Relaxed structures: amorphous SiO2/HfO2 with an oxide layer of 75% Gd and 25% Ta

Each slab has the added oxide between SiO2 below and HfO2 above. Learned potentials melted, quenched and relaxed it. DFT then relaxed only its middle, for up to 12 steps.

A slab (Gd6Hf24O110Si24Ta2), relaxed in r2SCAN:
166
Lattice="10.5 0 0 0 10.5 0 0 0 29" pbc="T T F"
O 7.008 1.477 5.072
O 7.602 4.289 5.105
O 7.91 9.407 5.157
O 3.692 1.853 5.272
O 8.846 6.849 5.33
O 3.615 4.779 5.373
O 2.352 7.379 5.448
O 5.194 10.15 5.476
O 0.074 8.82 5.681
Si 6.789 10.482 5.716
Si 7.038 2.917 5.842
O 2.514 9.981 5.774
Si 9.007 8.393 5.883
Si 3.836 0.393 6.026
Si 3.943 3.288 6.027
Si 7.943 5.652 5.977
Si 2.973 6.073 6.195
Si 1.629 8.667 6.168
O 6.534 6.389 6.29
O 5.534 3.272 6.383
O 1.665 5.462 6.946
O 8.116 2.613 7.008
O 4.109 6.675 7.201
O 2.869 3.189 7.256
O 8.678 5.124 7.341
O 6.96 10.434 7.337
O 8.649 8.45 7.481
O 3.984 0.674 7.631
O 0.127 3.354 7.56
Si 5.672 6.67 7.621
Si 1.584 4.051 7.724
O 1.655 8.47 7.795
Si 9.042 3.619 7.856
O 6.181 8.06 8.317
Si 7.398 9.168 8.257
O 5.913 5.393 8.589
Si 3.565 0.569 9.139
O 1.732 4.29 9.344
O 2.087 10.45 9.329
O 8.757 3.551 9.425
Si 1.683 8.857 9.371
O 3.591 2.1 9.576
O 7.893 9.82 9.649
O 4.795 10.4 9.993
O 0.275 8.432 10.054
Si 5.537 5.219 10.18
O 2.888 8.214 10.271
O 5.425 3.635 10.567
O 4.075 5.819 10.573
Si 4.188 2.675 10.923
Si 1.554 4.031 10.921
Si 9.073 3.186 10.967
Si 8.187 0.057 11.07
O 8.636 1.612 11.084
O 6.577 5.979 11.106
O 0.174 3.289 11.243
O 8.911 6.903 11.195
Si 9.959 8.114 11.44
Si 5.215 0.041 11.559
O 2.799 3.185 11.598
O 1.769 5.419 11.768
O 9.279 9.612 11.829
O 8.38 4.311 11.904
Si 3.071 8.677 11.852
O 6.786 10.478 11.883
O 4.7 1.553 12.017
Si 7.898 5.902 12.048
Si 3.4 5.816 12.061
O 2.016 9.825 12.096
O 4.548 9.282 12.289
O 3.097 7.284 12.713
O 0.264 7.778 12.765
O 4.14 4.914 13.122
O 7.627 6.433 13.536
Gd 0.702 10.152 13.718
O 10.131 1.635 13.918
Gd 3.639 2.939 14.104
Gd 1.014 6.166 14.126
O 1.747 4.02 14.313
O 2.353 1.068 14.36
O 9.793 4.749 14.522
Ta 0.144 3.059 14.964
O 1.542 8.329 15.02
Gd 7.158 8.113 15.072
O 9.295 8.481 15.368
O 6.495 3.54 15.763
Gd 8.139 4.841 16.148
O 4.088 2.511 16.199
O 6.161 9.583 16.291
Ta 0.325 8.273 16.44
Gd 2.565 0.938 16.502
O 1.254 2.663 16.539
O 9.365 2.987 16.461
O 0.511 6.337 16.581
O 6.792 6.699 16.658
O 0.672 10.157 16.812
Hf 5.623 3.021 17.367
O 4.01 0.456 18.088
O 4.397 4.737 18.087
Hf 5.726 9.935 18.116
O 6.539 1.368 18.24
Hf 0.049 2.877 18.191
O 6.919 4.468 18.206
O 9.652 8.203 18.245
O 9.523 4.782 18.273
O 1.62 8.138 18.255
O 4.713 8.054 18.335
Hf 5.758 6.25 18.358
O 9.505 1.074 18.47
Hf 0.568 6.179 18.707
O 1.551 1.399 18.829
O 1.508 4.316 18.815
Hf 0.464 10.08 18.871
O 7.255 9.666 19.466
O 7.258 6.522 19.684
Hf 8.029 1.2 19.802
Hf 3.263 4.67 19.778
Hf 3.199 8.118 19.761
Hf 3.24 0.933 19.884
Hf 8.217 4.522 19.857
Hf 8.482 8.111 19.872
O 2.101 6.407 20.009
O 2.003 9.78 20.143
O 4.038 2.809 20.175
O 9.701 2.96 20.199
O 4.564 6.284 20.236
O 7.167 2.896 20.258
O 9.789 6.406 20.299
O 4.536 9.848 20.315
O 9.678 9.794 20.379
O 3.309 1.105 21.938
O 8.559 1.087 21.938
O 3.309 4.599 21.931
O 8.559 4.588 21.932
O 3.309 8.107 21.935
O 8.559 8.091 21.936
O 0.588 1.098 22.134
O 5.838 1.096 22.131
O 0.588 4.595 22.133
O 5.838 4.596 22.127
O 0.586 8.1 22.135
O 5.838 8.099 22.129
Hf 4.723 2.846 22.416
Hf 9.974 2.845 22.419
Hf 4.726 6.347 22.413
Hf 9.976 6.345 22.418
Hf 4.722 9.848 22.42
Hf 9.972 9.848 22.422
Hf 2.059 1.101 23.525
Hf 7.308 1.091 23.522
Hf 2.064 4.598 23.52
Hf 7.311 4.59 23.517
Hf 2.061 8.101 23.522
Hf 7.309 8.091 23.52
O 0.913 2.85 23.95
O 6.162 2.844 23.944
O 8.603 2.839 23.89
O 3.357 2.854 23.893
O 0.918 6.35 23.944
O 6.165 6.344 23.941
O 8.608 6.335 23.89
O 3.359 6.351 23.886
O 6.161 9.844 23.948
O 8.603 9.836 23.896
O 3.354 9.852 23.895
O 0.911 9.853 23.951

A slab (Gd6Hf24O110Si24Ta2), relaxed in r2SCAN:
166
Lattice="10.5 0 0 0 10.5 0 0 0 30" pbc="T T F"
O 0.666 5.363 5.494
O 9.705 2.914 5.575
O 4.953 0.424 5.934
O 2.442 7.147 5.863
O 10.183 0.298 6.003
O 7.594 1.298 6.014
O 0.193 8.203 6.1
O 2.316 9.972 6.1
Si 10.303 4.247 6.309
O 4.221 5.457 6.342
Si 0.956 6.766 6.317
Si 9.18 1.547 6.352
O 5.508 2.968 6.469
Si 6.073 1.426 6.616
O 6.653 5.391 6.607
O 4.506 8.368 6.562
Si 0.749 9.684 6.566
Si 3.874 9.891 6.637
O 9.153 5.271 6.768
Si 3.725 6.947 6.799
Si 5.353 4.503 6.986
O 0.578 3.699 7.63
Si 7.882 5.614 7.612
O 0.909 6.389 7.916
O 9.308 1.839 7.951
O 6.154 0.969 8.182
O 0.769 9.697 8.199
O 3.804 10.355 8.201
O 7.91 7.113 8.263
O 3.369 6.848 8.396
O 5.13 4.514 8.607
Si 10.492 2.656 8.726
O 7.689 4.542 8.834
O 1.204 1.643 9.104
Si 2.011 6.292 9.102
Si 4.909 0.551 9.151
Si 0.874 0.127 9.469
Si 6.304 4.589 9.718
O 2.068 4.928 9.934
Si 7.644 7.01 9.925
O 9.851 0.245 10.004
O 4.343 1.78 10.039
O 9.912 3.185 10.111
O 1.466 7.412 10.233
O 6.299 6.131 10.262
O 5.497 10.047 10.287
O 7.538 8.502 10.431
O 1.819 9.976 10.595
O 6.254 3.401 10.811
O 8.765 6.243 10.864
Si 6.717 9.627 11.236
Si 4.852 2.675 11.308
Si 1.316 8.602 11.347
Si 9.437 0.086 11.535
O 3.891 3.941 11.459
Si 2.4 4.487 11.474
O 7.835 0.272 11.556
Si 10.324 2.968 11.658
O 1.396 3.255 11.841
O 10.2 9.162 11.907
O 9.967 1.48 12.333
Si 8.819 5.57 12.332
O 9.406 4.056 12.365
O 2.361 5.685 12.545
O 4.879 1.914 12.736
O 6.284 9.153 12.705
O 1.871 8.326 12.782
O 7.535 5.366 13.342
O 9.707 6.408 13.398
O 8.579 9.769 14.142
Si 2.366 5.623 14.186
Gd 0.18 8.32 14.192
Si 6.967 9.452 14.171
O 1.231 4.559 14.539
Hf 4.641 1.548 14.676
O 3.816 5.089 14.735
O 6.289 0.342 14.816
O 0.674 10.406 14.813
Gd 9.279 1.252 14.969
Ta 8.586 5.463 15.008
O 1.994 6.99 15.068
O 6.554 8.251 15.13
O 3.718 10.294 15.197
O 9.339 3.817 15.442
O 2.816 2.135 15.703
O 5.631 2.964 15.718
O 9.383 6.986 15.855
Hf 2.031 0.341 16.136
O 7.043 5.462 16.076
Hf 5.131 5.132 16.197
Gd 1.161 3.622 16.398
Gd 5.228 9.155 16.565
O 0.256 1.538 16.689
O 4.399 6.951 16.816
O 8.107 1.545 16.869
Hf 2.429 7.18 17.092
O 0.588 8.343 17.155
Hf 6.362 2.35 17.545
O 2.019 5.323 17.521
O 5.096 0.828 17.58
O 7.942 8.847 17.596
O 2.759 9.577 17.659
Ta 9.363 7.61 17.774
O 5.267 4.149 17.938
O 9.487 5.725 18.213
Hf 9.579 1.682 18.381
O 0.51 3.264 18.777
O 5.424 9.068 18.833
O 7.978 3.109 18.933
O 0.687 0.591 19.148
O 2.209 7.346 19.137
O 8.244 0.326 19.323
Hf 1.464 9.207 19.275
O 7.634 7.049 19.419
O 10.086 8.278 19.474
Hf 7.247 8.99 19.514
Hf 4.509 0.312 19.576
Gd 0.918 5.602 19.596
O 3.129 1.887 19.73
O 5.806 2.029 19.67
Hf 8.013 5.117 19.674
Gd 4.405 3.796 19.966
Hf 1.23 2.33 20.361
Hf 7.64 1.729 20.645
O 9.644 1.94 20.605
O 2.357 4.302 20.644
O 2.856 9.905 20.55
O 6.331 4.652 20.686
O 9.597 4.887 20.739
O 6.241 10.382 20.771
O 0.91 3.261 22.308
O 4.413 3.259 22.303
O 7.911 3.263 22.302
O 0.918 8.512 22.29
O 4.413 8.51 22.3
O 7.912 8.512 22.293
O 0.916 0.542 22.486
O 4.417 0.538 22.499
O 7.914 0.54 22.494
O 0.918 5.787 22.492
O 4.415 5.786 22.493
O 7.916 5.79 22.491
Hf 2.666 4.671 22.786
Hf 6.165 4.673 22.782
Hf 9.664 4.675 22.787
Hf 2.665 9.924 22.778
Hf 6.166 9.925 22.784
Hf 9.665 9.927 22.772
Hf 0.914 2.006 23.888
Hf 4.416 2.01 23.888
Hf 7.915 2.011 23.886
Hf 0.918 7.264 23.876
Hf 4.417 7.257 23.883
Hf 7.917 7.262 23.879
O 9.666 8.558 24.243
O 2.661 0.861 24.307
O 6.168 0.861 24.314
O 9.667 0.863 24.304
O 2.665 3.303 24.262
O 6.163 3.304 24.257
O 9.659 3.307 24.264
O 2.668 6.113 24.308
O 6.166 6.111 24.307
O 9.667 6.118 24.306
O 2.66 8.556 24.253
O 6.169 8.553 24.256

A slab (Gd6Hf24O110Si24Ta2), relaxed in r2SCAN:
166
Lattice="10.5 0 0 0 10.5 0 0 0 30" pbc="T T F"
O 9.567 7.525 5.399
O 6.724 8.22 5.378
O 1.742 6.793 5.855
O 4.538 7.1 5.899
Si 8.147 7.855 6.167
Si 5.357 8.448 6.316
Si 0.199 6.823 6.377
O 7.968 3.675 6.548
O 10.166 5.298 6.627
Si 3.17 6.574 6.627
O 4.016 9.436 6.658
O 6.979 1.038 6.84
O 5.403 3.307 6.828
O 3.407 5.007 6.879
O 8.493 9.266 6.949
O 7.877 6.436 7.012
Si 6.842 2.643 7.176
Si 8.683 5.002 7.233
O 6.141 8.973 7.673
Si 7.304 10.127 7.661
Si 4.506 4.257 7.794
O 0.11 7.643 7.779
O 3.148 7.397 8.032
Si 3.329 9.028 8.107
O 1.824 9.548 8.356
O 5.345 5.358 8.708
O 6.963 2.756 8.786
O 3.683 3.305 8.806
O 8.854 4.557 8.807
Si 0.592 8.653 8.943
O 7.638 0.006 9.187
O 9.391 1.949 9.433
O 4.172 9.455 9.422
O 10.077 9.801 9.427
Si 8.329 3.22 9.577
Si 9.027 0.414 9.899
O 1.175 7.734 10.172
Si 3.874 2.876 10.348
Si 4.923 5.646 10.253
O 4.697 1.48 10.413
O 3.677 6.634 10.485
Si 4.294 10.411 10.73
O 6.278 6.37 10.75
O 2.403 2.634 11.019
O 4.641 4.188 10.984
O 8.057 3.556 11.152
Si 2.235 6.963 11.168
O 8.858 0.424 11.52
O 1.718 5.455 11.563
O 5.524 9.767 11.597
O 2.936 10.459 11.555
Si 6.729 6.709 12.242
Si 1.571 2.346 12.349
O 8.06 7.593 12.298
O 0.416 3.503 12.537
O 2.365 7.753 12.547
O 0.701 0.951 12.624
Si 7.535 3.78 12.671
O 10.1 6.303 12.665
Si 0.723 5.148 12.783
Si 9.72 0.19 12.87
O 6.914 5.284 12.971
O 5.519 7.465 13.015
O 10.122 9.094 13.019
O 6.256 2.89 13.104
Si 5.654 9.077 13.082
Si 9.363 7.619 13.275
Gd 2.354 9.661 13.423
O 2.585 2.394 13.642
O 7.061 9.561 13.697
O 8.507 3.677 13.951
O 4.539 9.861 13.985
Gd 6.316 0.998 14.138
O 9.062 0.851 14.199
O 1.074 5.05 14.345
O 9.202 7.471 14.877
Si 3.163 2.97 15.075
Gd 10.273 3.081 15.056
Gd 6.012 4.423 15.115
O 3.775 4.488 15.141
O 4.472 2.016 15.442
O 1.189 10.207 15.359
O 6.802 6.227 15.844
O 1.943 3.03 16.109
O 6.685 0.582 16.282
Gd 1.882 5.465 16.316
Gd 8.971 10.385 16.34
O 2.297 7.65 16.478
Hf 8.381 6.776 16.622
O 10.294 4.595 16.788
O 3.554 10.258 16.822
O 9.989 1.813 16.897
O 6.687 3.433 16.894
Ta 1.789 9.363 16.886
Ta 4.995 0.888 17.089
O 10.363 8.848 17.239
O 7.759 8.526 17.281
Hf 0.121 3.102 18.268
O 4.677 2.208 18.392
O 8.148 5.681 18.41
O 1.81 4.784 18.642
O 1.92 2.158 18.682
Hf 6.912 3.946 18.742
O 5.494 10.366 18.665
O 8.705 0.035 18.823
O 1.526 9.95 18.781
O 4.974 4.804 18.876
O 8.733 3.094 19.025
Hf 7.016 9.085 19.093
Hf 3.349 3.519 19.237
Hf 10.193 9.037 19.272
O 5.937 7.568 19.435
O 0.209 7.13 19.473
O 3.219 7.21 20.015
O 6.683 2.339 20.144
O 8.514 8.111 20.08
O 0.01 2.052 20.214
Hf 1.761 0.883 20.308
Hf 8.576 1.439 20.317
Hf 1.669 6.068 20.298
Hf 8.773 6.143 20.299
Hf 4.912 6.238 20.326
Hf 5.088 0.981 20.396
O 3.455 2.221 20.706
O 6.979 5.16 20.732
O 10.365 5.005 20.831
O 3.476 10.249 20.83
O 6.892 10.318 20.821
O 3.311 4.809 20.855
O 0.043 10.126 20.881
O 1.67 6.176 22.447
O 5.165 6.178 22.45
O 8.665 6.181 22.447
O 1.661 0.926 22.455
O 5.173 0.928 22.452
O 8.666 0.933 22.452
O 1.667 3.646 22.643
O 5.166 3.649 22.64
O 8.666 3.654 22.647
O 1.664 8.899 22.645
O 5.165 8.9 22.649
O 8.665 8.904 22.643
Hf 3.416 4.765 22.93
Hf 6.915 4.767 22.93
Hf 10.417 4.765 22.93
Hf 3.415 10.013 22.935
Hf 6.915 10.019 22.937
Hf 10.415 10.019 22.936
Hf 1.665 2.18 24.038
Hf 5.167 2.181 24.034
Hf 8.666 2.181 24.039
Hf 1.664 7.426 24.033
Hf 5.165 7.428 24.036
Hf 8.664 7.431 24.032
O 3.418 0.884 24.405
O 6.92 0.886 24.413
O 10.413 0.885 24.413
O 3.416 6.132 24.405
O 6.914 6.135 24.404
O 10.418 6.135 24.401
O 3.416 3.326 24.46
O 6.913 3.329 24.459
O 10.417 3.328 24.462
O 3.412 8.575 24.464
O 6.915 8.577 24.462
O 10.413 8.576 24.46

A slab (Gd6Hf24O110Si24Ta2), relaxed in r2SCAN:
166
Lattice="10.5 0 0 0 10.5 0 0 0 30" pbc="T T F"
O 8.241 4.316 5.497
O 5.349 4.508 5.629
O 0.232 5.026 5.616
O 10.277 2.437 6.018
O 2.716 5.594 6.03
O 0.695 7.567 6.086
Si 9.689 3.949 6.202
Si 6.854 4.629 6.311
O 0.072 10.287 6.265
Si 1.188 6.043 6.434
O 2.595 9.152 6.445
O 8.18 1.117 6.458
Si 3.985 4.705 6.555
O 5.634 1.477 6.678
Si 9.772 1.103 6.816
O 3.477 3.138 6.793
O 6.851 6.189 6.821
Si 0.996 9.025 6.753
O 5.046 8.304 7.258
Si 7.044 1.832 7.373
Si 4.295 1.884 7.49
O 6.988 3.467 7.463
Si 3.743 9.258 7.594
O 3.729 0.395 7.808
O 9.613 4.097 7.829
O 4.532 5.652 7.805
Si 5.669 6.847 7.76
O 0.929 5.877 8.044
O 0.747 9.041 8.364
O 9.845 1.242 8.468
O 7.288 1.22 8.869
O 4.702 2.615 8.875
Si 10.188 5.199 8.868
O 3.22 8.6 8.987
O 8.946 6.193 9.152
O 6.398 7.083 9.185
Si 8.719 1.032 9.65
Si 1.702 8.714 9.812
O 2.611 3.89 9.956
Si 7.667 6.617 10.031
Si 4.008 3.077 10.21
O 0.11 4.582 10.301
O 8.795 10.059 10.3
O 0.215 8.21 10.524
O 1.845 10.231 10.516
O 8.87 2.065 10.903
Si 1.338 3.763 10.929
O 3.66 1.723 11.012
O 4.951 4.096 10.982
O 2.435 7.649 10.994
O 7.122 5.493 11.13
O 8.242 7.649 11.146
O 1.094 2.182 11.223
Si 9.419 8.849 11.168
Si 2.251 0.994 11.345
O 4.856 6.744 11.709
Si 5.595 5.316 11.77
Si 3.454 7.482 12.185
Si 8.732 2.276 12.523
O 1.63 4.287 12.452
O 9.495 9.071 12.757
O 7.241 1.719 12.889
O 8.955 3.83 12.928
Gd 8.786 5.979 12.942
O 2.333 0.811 12.955
O 3.736 8.878 12.992
O 5.728 4.809 13.299
O 2.924 6.441 13.339
O 9.812 1.478 13.503
O 0.272 6.353 13.497
Si 1.626 5.536 13.578
O 5.073 0.699 14.139
Gd 1.253 2.465 14.057
Si 6.544 1.323 14.3
Ta 3.33 10.165 14.352
Gd 9.77 9.913 14.649
O 7.471 6.077 14.732
O 1.77 4.607 14.911
O 1.594 9.736 14.969
O 7.521 0.334 15.146
Ta 6.191 4.647 15.147
O 6.532 2.761 15.169
O 2.868 1.49 15.449
O 4.188 9.193 15.812
O 8.641 8.439 15.909
O 4.722 5.231 16.101
O 9.787 5.267 16.219
O 0.525 2.019 16.271
Hf 8.361 6.631 16.589
Gd 6.67 9.513 16.794
Si 2.066 1.73 16.852
Gd 9.1 3.3 16.866
O 7.158 4.764 16.906
Gd 1.494 5.331 17.035
O 1.429 7.794 17.284
O 6.602 7.251 17.47
Hf 3.154 8.993 17.5
O 2.665 3.017 17.627
O 2.245 0.45 17.894
Hf 5.349 5.692 18.015
O 8.053 0.072 18.087
O 0.211 3.984 18.246
O 4.869 10.055 18.219
O 4.15 7.434 18.297
O 3.245 5.261 18.49
O 9.138 7.084 18.472
O 8.351 3.235 18.944
O 5.271 3.514 18.954
Hf 0.343 8.152 18.991
O 0.075 10.26 19.348
Hf 3.337 3.449 19.524
O 2.232 8.944 19.511
O 6.612 5.556 19.731
O 1.197 6.563 19.757
Hf 8.551 10.468 19.928
Hf 1.847 0.436 20.026
O 1.488 2.425 20.033
Hf 10.143 3.503 20.016
Hf 3.104 6.913 20.037
O 6.972 8.932 20.01
Hf 7.885 7.064 20.081
Hf 5.364 10.245 20.07
Hf 6.852 3.328 20.152
O 6.72 1.324 20.253
O 3.887 1.37 20.395
O 9.242 5.191 20.65
O 9.387 8.528 20.601
O 9.406 1.711 20.667
O 3.904 5.131 20.697
O 4.311 8.63 20.702
O 2.706 3.427 22.216
O 7.956 3.421 22.217
O 2.705 6.922 22.216
O 7.955 6.925 22.216
O 2.704 10.421 22.215
O 7.954 10.423 22.217
O 5.234 3.422 22.414
O 10.486 3.422 22.412
O 5.234 6.924 22.412
O 10.483 6.918 22.413
O 5.235 10.423 22.413
O 10.481 10.421 22.413
Hf 4.122 1.672 22.697
Hf 9.37 1.672 22.699
Hf 4.12 5.173 22.699
Hf 9.37 5.17 22.7
Hf 4.12 8.674 22.698
Hf 9.369 8.669 22.698
Hf 1.458 3.421 23.803
Hf 6.708 3.422 23.803
Hf 1.457 6.919 23.803
Hf 6.706 6.923 23.802
Hf 1.456 10.42 23.8
Hf 6.708 10.422 23.804
O 0.313 1.672 24.226
O 2.754 1.674 24.168
O 5.562 1.672 24.228
O 8.005 1.675 24.174
O 0.311 5.17 24.229
O 2.754 5.175 24.175
O 5.561 5.174 24.227
O 8.002 5.173 24.171
O 0.313 8.67 24.223
O 2.755 8.672 24.173
O 5.563 8.675 24.226
O 8.005 8.672 24.175

A slab (Gd6Hf24O110Si24Ta2), relaxed in r2SCAN:
166
Lattice="10.5 0 0 0 10.5 0 0 0 30" pbc="T T F"
O 6.974 1.133 5.457
O 4.211 0.313 5.638
O 9.504 0.503 5.647
O 8.792 3.213 5.647
O 1.548 0.157 5.682
Si 8.408 1.641 6.046
O 10.424 8.464 6.175
Si 5.689 0.572 6.308
O 9.564 5.928 6.295
Si 0.152 10.073 6.341
Si 2.854 0.858 6.354
O 3.076 2.492 6.429
Si 8.686 4.574 6.592
O 7.142 5.053 6.574
O 6.045 9.573 6.802
Si 9.586 7.378 7.072
O 4.683 4.481 7.191
O 8.088 7.968 7.172
O 5.433 1.809 7.345
Si 4.251 2.934 7.49
Si 5.97 5.375 7.638
O 8.391 1.663 7.681
O 5.741 6.997 7.717
Si 6.633 8.383 7.715
O 2.651 0.529 7.964
O 0.504 2.255 8.019
O 0.215 10.229 7.976
O 9.149 4.119 8.086
Si 9.465 2.589 8.483
Si 1.196 0.878 8.598
O 10.138 7.206 8.606
O 3.826 2.789 9.03
O 6.43 4.784 9.074
O 6.766 9.087 9.157
O 9.582 2.564 10.094
O 1.204 1.073 10.21
Si 9.949 7.465 10.15
O 1.694 3.65 10.292
Si 3.307 3.484 10.409
Si 5.739 5.289 10.474
O 8.37 7.38 10.468
O 4.164 4.867 10.554
O 5.84 6.904 10.563
Si 6.92 8.154 10.55
O 0.055 8.864 10.738
Si 0.592 2.517 10.762
O 0.232 6.29 10.957
O 6.549 4.584 11.676
O 3.537 2.617 11.78
O 6.899 8.748 12.034
Si 0.527 9.228 12.25
O 0.359 2.7 12.315
O 2.06 9.727 12.319
Si 0.188 6.285 12.568
O 9.956 10.225 12.955
O 9.21 5.801 13.063
O 0.513 7.796 13.105
Si 6.671 3.967 13.173
Si 4.061 2.195 13.255
O 1.13 5.228 13.337
O 4.079 0.573 13.376
O 5.525 2.856 13.44
O 8.11 3.316 13.435
Gd 7.562 7.311 13.54
Si 2.996 9.882 13.643
Hf 9.992 3.765 13.698
O 3.881 8.489 13.862
O 6.488 5.275 14.157
O 3.173 2.664 14.565
Ta 9.103 10.34 14.697
O 10.274 2.047 14.778
O 8.85 8.55 14.897
O 2.062 10.085 14.929
O 7.387 0.374 15.072
Si 4.504 7.91 15.246
O 6.135 7.723 15.324
O 10.237 4.801 15.543
Gd 1.706 6.076 15.453
O 4.006 6.399 15.559
Hf 5.922 5.496 16.159
O 9.937 0.232 16.404
Si 10.431 1.817 16.36
O 4.925 3.861 16.385
O 4.153 8.958 16.437
Ta 3.304 2.92 16.47
O 2.197 4.371 16.595
O 7.907 5.223 16.716
Gd 5.968 10.203 16.708
Si 9.396 4.604 16.914
O 1.413 1.78 17.041
O 9.329 2.898 17.015
O 1.368 7.558 17.005
O 4.43 1.319 17.06
Gd 2.056 9.707 17.054
O 5.882 6.1 18.03
O 10.009 5.427 18.2
O 6.464 0.487 18.67
Gd 8.118 7.017 18.73
O 3.128 3.025 18.785
O 6.296 8.448 18.769
O 2.901 0.449 18.939
O 10.281 0.416 18.912
O 6.364 3.047 18.949
O 3.005 5.844 18.924
O 2.96 8.365 18.924
Hf 1.277 7.019 19.035
O 10.034 8.144 18.968
Gd 8.342 1.767 19.095
Hf 4.78 1.694 19.18
Hf 4.612 7.059 19.236
O 10.225 2.991 19.283
Hf 1.3 1.679 19.423
O 8.107 5.422 20.179
Hf 3.011 4.382 20.385
O 1.094 5.481 20.438
Hf 6.561 9.601 20.434
Hf 10.006 9.552 20.44
Hf 6.467 4.242 20.511
Hf 9.896 4.434 20.489
O 4.877 5.517 20.542
Hf 2.992 9.642 20.533
O 8.271 0.178 20.59
O 4.802 0.251 20.61
O 8.166 8.19 20.847
O 1.273 0.244 20.881
O 4.687 2.974 20.9
O 1.305 8.186 20.855
O 4.739 8.223 20.917
O 1.533 2.975 20.969
O 8.207 3.031 20.966
O 3.008 4.12 22.568
O 6.519 4.118 22.57
O 10.016 4.12 22.571
O 3.011 9.368 22.563
O 6.52 9.368 22.565
O 10.014 9.368 22.564
O 3.01 1.591 22.762
O 6.516 1.59 22.76
O 10.012 1.592 22.765
O 3.014 6.84 22.763
O 6.512 6.838 22.759
O 10.011 6.839 22.763
Hf 4.763 2.705 23.047
Hf 1.262 7.954 23.045
Hf 4.764 7.955 23.048
Hf 8.263 7.956 23.046
Hf 1.262 2.707 23.054
Hf 8.264 2.709 23.052
Hf 3.011 0.116 24.149
Hf 6.515 0.119 24.15
Hf 10.012 0.116 24.151
Hf 3.011 5.368 24.154
Hf 6.512 5.371 24.154
Hf 10.012 5.369 24.157
O 1.264 4.072 24.53
O 4.759 4.073 24.518
O 8.267 4.074 24.529
O 1.265 9.319 24.52
O 4.764 9.323 24.518
O 8.266 9.322 24.521
O 1.261 1.262 24.58
O 4.763 1.264 24.572
O 8.262 1.266 24.579
O 1.261 6.516 24.578
O 4.764 6.516 24.58
O 8.259 6.517 24.577
